Relaxed structures: amorphous Co46Fe37Y17

A learned potential made each cell by melting and quenching, and DFT then relaxed it at 0 K.

A cell of the glass, with its volume free (Co45Fe36Y17), relaxed in r2SCAN:
98
Lattice="11.2684 0 0 0 11.2684 0 0 0 11.2684" pbc="T T T"
Co 0.564 6.067 0
Co 7.704 9.128 0.086
Fe 1.147 8.322 0.244
Co 7.12 4.593 0.31
Co 5.298 9.963 0.325
Co 9.459 5.184 0.389
Y 2.362 10.98 0.513
Fe 3.055 6.502 0.567
Co 3.534 2.406 0.918
Fe 4.57 4.583 0.963
Y 5.794 7.228 0.964
Fe 7.236 11.244 1.186
Y 9.035 2.35 1.342
Co 8.366 6.972 1.348
Y 10.174 10.269 1.284
Co 6.111 2.632 1.433
Fe 2.089 4.492 1.553
Fe 10.635 7.243 1.966
Fe 3.396 8.596 2.029
Fe 4.86 0.522 2.168
Co 11.001 4.864 2.424
Co 1.577 6.688 2.366
Y 0.941 2.263 2.639
Fe 8.525 4.911 2.614
Co 8.047 8.871 2.594
Co 6.185 4.854 2.728
Co 5.915 9.74 2.69
Co 1.052 8.901 2.838
Fe 3.904 6.07 2.875
Co 2.841 0.459 3.178
Co 6.986 1.293 3.197
Y 4.126 3.043 3.547
Co 6.727 6.889 3.52
Co 9.16 6.892 3.721
Co 0.053 10.955 3.662
Fe 8.442 10.824 3.785
Co 2.041 4.903 3.999
Fe 4.795 8.207 4.036
Fe 10.144 8.936 3.971
Co 2.871 9.712 4.062
Co 6.841 3.302 4.286
Fe 0.117 6.566 4.562
Fe 2.501 7.345 4.571
Y 9.582 1.951 4.85
Y 5.223 0.221 5.056
Fe 0.26 4.062 5.271
Co 0.868 9.019 5.306
Y 8.466 5.244 5.541
Y 4.916 5.627 5.616
Y 7.447 8.641 5.575
Y 1.496 0.523 5.718
Fe 10.022 10.383 5.916
Fe 2.807 3.05 5.977
Co 7.959 0.179 6.191
Co 7.347 2.469 6.43
Co 5.108 2.88 6.4
Fe 2.013 5.212 6.402
Co 10.226 7.85 6.402
Y 3.526 9.147 6.813
Co 10.849 5.528 7.041
Fe 1.283 7.388 7.034
Co 3.59 1.201 7.421
Fe 9.407 3.427 7.484
Fe 0.427 9.708 7.584
Co 6.129 10.856 7.618
Co 3.515 6.291 7.886
Co 10.399 0.523 8.032
Co 8.906 6.725 8.021
Fe 3.799 3.922 8.132
Y 0.851 2.841 8.151
Fe 8.107 1.317 8.362
Fe 5.615 1.722 8.598
Y 6.919 4.474 8.615
Y 8.879 9.504 8.568
Fe 1.757 0.208 8.803
Fe 1.086 5.415 8.832
Y 5.87 8.052 8.918
Fe 11.201 7.572 8.98
Co 2.062 9.182 9.181
Fe 4.204 10.755 9.227
Co 10.037 5.218 9.38
Co 3.357 1.856 9.669
Co 2.383 6.995 9.701
Co 9.418 2.836 9.781
Fe 6.681 10.895 9.872
Co 4.56 5.73 9.972
Co 11.205 9.974 9.965
Co 7.996 6.608 10.188
Co 8.838 0.351 10.445
Fe 11.011 1.107 10.36
Co 5.11 3.318 10.394
Fe 2.699 4.307 10.413
Co 7.163 2.105 10.522
Fe 3.683 8.62 10.745
Fe 9.876 7.739 10.911
Co 1.611 2.246 11.015
Fe 5.103 0.995 11.076
Fe 0.017 3.793 11.089

A cell of the glass, with its volume free (Co47Fe38Y17), relaxed in r2SCAN:
102
Lattice="11.3976 0 0 0 11.3976 0 0 0 11.3976" pbc="T T T"
Co 9.983 2.619 0.028
Co 6.329 10.795 0.027
Y 5.367 2.166 0.424
Fe 10.677 0.2 0.607
Fe 6.12 6.718 0.652
Fe 7.408 4.483 0.855
Y 1.582 2.164 1.041
Co 8.587 6.784 1.105
Co 9.746 8.904 1.122
Co 8.352 11.139 1.218
Co 8.117 2.214 1.533
Y 3.607 10.644 1.479
Fe 4.979 4.867 1.632
Fe 0.445 7.766 1.632
Co 0.809 10.113 1.72
Fe 2.472 4.852 1.991
Y 10.133 4.759 2.154
Co 10.281 2.009 2.38
Y 6.938 9.049 2.362
Y 3.699 7.377 2.535
Co 3.923 3.152 2.813
Fe 7.138 6.065 2.805
Fe 6.604 3.649 3.007
Co 10.166 10.034 2.972
Fe 0.321 0.408 3.31
Co 1.042 6.208 3.343
Co 8.97 0.388 3.466
Y 6.337 0.922 3.5
Y 9.623 7.579 3.939
Fe 8.624 2.88 4.004
Y 3.181 0.683 4.153
Y 1.266 3.273 4.235
Co 3.262 5.169 4.252
Co 5.587 5.137 4.407
Y 1.332 9.126 4.428
Co 7.962 5.11 4.875
Co 7.951 9.819 4.87
Fe 10.4 1.723 4.994
Co 6.881 7.251 4.953
Fe 4.312 3.221 5.251
Y 4.999 9.522 5.262
Co 10.339 10.64 5.268
Co 1.731 6.428 5.543
Fe 6.791 3.11 5.651
Fe 0.93 0.571 5.771
Fe 8.159 0.739 5.846
Y 10.667 5.112 5.949
Fe 5.379 1.183 6.218
Co 9.143 2.939 6.479
Co 2.856 1.878 6.719
Y 4.401 6.359 6.661
Co 8.904 7.447 6.665
Fe 2.7 10.573 6.69
Co 2.27 4.149 6.79
Fe 11.249 7.744 6.752
Fe 8.908 9.781 6.927
Co 0.432 2.629 7.126
Co 2.288 8.303 7.113
Fe 6.706 8.325 7.086
Fe 0.349 10.015 7.247
Co 6.597 10.823 7.205
Fe 10.336 0.752 7.348
Y 7.668 5.143 7.742
Co 7.47 1.917 7.873
Co 1.482 6.039 7.965
Fe 4.33 0.123 8.093
Co 4.519 9.088 8.065
Fe 1.503 0.69 8.259
Y 4.851 3.083 8.318
Co 10.297 6.374 8.607
Co 8.517 11.306 8.618
Co 11.137 4.235 8.694
Co 10.133 8.896 8.663
Fe 9.536 2.53 8.872
Co 8.081 7.858 8.902
Co 2.226 9.948 9.018
Fe 2.031 3.426 9.116
Fe 0.783 7.98 9.122
Co 3.56 5.352 9.151
Fe 5.68 7.219 9.327
Fe 6.566 9.721 9.267
Co 6.16 0.741 9.428
Fe 3.18 7.621 9.402
Co 10.918 11.088 9.434
Co 3.076 1.377 9.942
Fe 0.241 1.886 9.905
Fe 7.529 3.293 10.081
Fe 4.184 10.645 10.238
Co 7.776 6.029 10.334
Co 9.551 4.683 10.43
Fe 5.658 4.907 10.435
Fe 8.997 10.005 10.509
Fe 9.874 7.449 10.643
Fe 8.306 1.069 10.668
Y 1.012 5.676 10.923
Co 0.062 9.3 10.902
Co 1.554 11.231 10.883
Co 7.456 8.382 11.12
Co 3.355 4.068 11.151
Co 3.869 6.382 11.35
Co 2.307 8.739 11.315
Fe 4.937 8.653 11.251

A cell of the glass, with its volume free (Co45Fe36Y17), relaxed in r2SCAN:
98
Lattice="11.2762 0 0 0 11.2762 0 0 0 11.2762" pbc="T T T"
Co 6.889 2.222 0.419
Co 6.083 7.157 0.379
Y 9.21 0.462 0.522
Co 8.652 6.69 0.451
Co 10.313 8.902 0.543
Fe 7.853 9.052 0.478
Fe 0.756 1.376 0.616
Co 4.842 3.33 0.565
Y 9.406 3.672 0.553
Co 4.277 5.604 0.6
Fe 3.579 8.188 0.818
Fe 11.111 6.441 1.124
Fe 6.482 11.238 1.227
Fe 1.743 10.302 1.261
Fe 4.075 10.689 1.411
Co 2.972 1.612 1.661
Co 5.712 8.986 1.836
Y 1.154 3.866 2.123
Y 6.659 4.708 2.133
Fe 2.306 6.501 2.229
Co 0.865 8.318 2.315
Co 5.133 1.751 2.445
Fe 7.381 7.353 2.372
Fe 10.791 10.35 2.408
Co 3.894 4.171 2.535
Co 9.376 5.505 2.503
Co 9.611 7.95 2.489
Co 4.619 6.839 2.619
Co 10.543 1.938 2.734
Fe 8.161 9.889 2.769
Fe 1.241 0.955 3.123
Y 7.761 1.77 3.263
Fe 3.567 9.013 3.308
Co 5.873 10.741 3.481
Co 0.012 6.315 3.604
Fe 3.593 0.165 3.854
Co 10.032 3.844 3.907
Co 1.331 10.06 3.931
Fe 5.949 8.242 4.126
Co 3.154 2.431 4.306
Co 5.296 3.495 4.257
Co 10.518 8.665 4.431
Co 5.441 5.811 4.531
Fe 1.665 7.854 4.645
Fe 0.665 2.671 4.835
Y 2.506 5.159 4.944
Y 8.516 6.264 4.887
Co 7.857 9.227 4.949
Y 10.102 0.227 4.987
Co 5.645 1.377 5.062
Co 3.916 7.675 5.419
Co 1.614 0.567 5.545
Fe 5.281 10.079 5.652
Fe 2.862 9.765 5.806
Co 11.163 6.845 5.902
Co 7.329 0 5.955
Co 10.896 4.486 6.124
Co 0.544 9.606 6.19
Fe 3.92 0.757 6.508
Y 8.27 3.073 6.508
Co 2.224 2.46 6.71
Y 4.905 3.796 6.948
Y 6.211 7.323 6.854
Fe 11.173 2.319 7.18
Y 9.324 8.871 7.218
Co 11.026 0.04 7.503
Co 6.167 1.21 7.638
Co 4.266 9.424 7.728
Fe 9.899 6.049 7.837
Co 8.696 0.444 7.923
Y 1.531 7.894 7.855
Co 2.245 11.099 7.935
Fe 6.571 10.033 8.081
Y 1.629 4.582 8.304
Co 3.495 2.108 8.724
Fe 9.911 3.854 8.764
Fe 4.523 0.042 9.02
Co 1.237 1.727 9.068
Co 10.231 1.63 9.396
Fe 7.987 2.211 9.463
Y 4.277 7.119 9.469
Fe 5.606 2.579 9.572
Fe 7.277 8.059 9.569
Y 7.28 5.136 9.673
Fe 8.575 10.031 9.665
Co 4.203 4.445 9.815
Co 9.71 7.757 9.887
Y 0.248 10.325 9.853
Co 6.788 0.258 10.021
Fe 10.873 5.761 10.098
Fe 3.003 9.588 10.137
Fe 0.401 3.409 10.459
Co 2.587 0.521 10.594
Fe 5.499 9.57 10.692
Fe 2.705 3.018 10.883
Fe 2.021 5.537 11.054
Fe 1.304 7.884 11.062
Co 4.737 1.078 11.186

A cell of the glass, with its volume free (Co47Fe38Y17), relaxed in r2SCAN:
102
Lattice="11.3959 0 0 0 11.3959 0 0 0 11.3959" pbc="T T T"
Co 2.624 9.654 0.07
Fe 6.669 10.895 0.169
Co 9.104 10.931 0.197
Fe 3.467 7.001 0.333
Fe 7.083 5.638 0.421
Fe 7.417 8.359 0.393
Fe 4.96 8.91 0.488
Co 4.172 2.774 0.85
Fe 7.986 1.497 1.119
Fe 11.355 9.904 1.12
Fe 6.328 3.395 1.195
Fe 0.192 3.731 1.186
Fe 4.24 11.225 1.171
Fe 10.744 0.835 1.371
Co 1.463 8.157 1.396
Fe 8.735 3.919 1.473
Co 4.564 5.32 1.536
Fe 1.458 5.76 1.456
Co 10.688 7.593 1.825
Co 6.024 7.223 1.998
Co 2.518 3.698 2.112
Fe 1.873 10.939 2.086
Co 5.749 1.277 2.172
Co 8.483 6.824 2.164
Co 5.991 10.019 2.272
Fe 10.271 5.387 2.748
Y 8.806 9.877 2.714
Fe 3.41 1.427 2.828
Fe 1.108 1.888 2.825
Fe 6.996 5 2.859
Fe 10.152 2.622 2.979
Y 3.513 8.493 3.006
Co 4.816 3.601 3.193
Fe 7.474 2.56 3.346
Co 11.145 0.122 3.417
Co 0.921 6.747 3.485
Fe 0.456 9.218 3.49
Co 0.666 4.182 3.568
Fe 2.969 5.48 3.628
Co 6.733 0.15 3.934
Co 4.483 11.078 3.996
Co 5.237 6.015 4.055
Co 9.125 1.028 4.392
Co 1.92 10.871 4.428
Fe 2.695 3.052 4.55
Co 7.642 6.389 4.558
Fe 4.966 1.918 4.886
Co 6.425 4.002 5.001
Y 6.231 8.673 5.01
Y 10.152 7.545 5.148
Fe 1.786 7.923 5.275
Fe 10.259 10.486 5.264
Y 9.078 4.191 5.519
Co 7.23 1.776 5.563
Y 0.433 1.799 5.725
Co 4.196 4.458 5.668
Fe 3.569 9.694 5.723
Co 7.992 10.682 5.694
Co 3.922 7.003 5.765
Y 1.349 5.233 6.019
Co 3.299 0.637 6.212
Co 5.757 0.017 6.398
Co 6.118 5.823 6.438
Y 0.935 10.072 6.909
Co 2.97 2.873 7.063
Fe 8.03 7.147 7.093
Co 9.376 9.41 7.244
Co 0.452 7.36 7.513
Y 9.036 0.925 7.564
Co 2.789 8.089 7.57
Co 7.106 9.559 7.575
Y 5.956 2.904 7.797
Fe 4.598 9.919 7.865
Fe 9.932 5.842 7.955
Fe 5.692 7.653 7.988
Co 1.701 1.237 8.355
Co 4.006 0.864 8.501
Co 8.867 3.809 8.501
Y 3.815 5.578 8.453
Fe 6.304 0.053 8.839
Fe 7.088 5.455 8.806
Y 0.813 3.866 8.942
Co 10.063 8.027 8.867
Co 2.549 10.356 9.054
Co 3.571 2.957 9.541
Co 7.855 7.537 9.516
Fe 8.334 10.018 9.596
Co 3.82 8.406 9.681
Co 6.132 9.181 9.82
Y 11.245 10.652 9.815
Co 7.841 1.154 10.077
Y 1.15 7.449 10.145
Co 4.439 10.789 10.299
Fe 7.532 3.494 10.467
Fe 5.565 6.827 10.492
Y 10.08 2.339 10.64
Co 5.3 4.336 10.585
Fe 5.45 1.651 10.671
Y 9.76 5.787 10.958
Fe 2.81 4.529 11.182
Y 2.088 1.377 11.25
Co 9.677 8.638 11.315
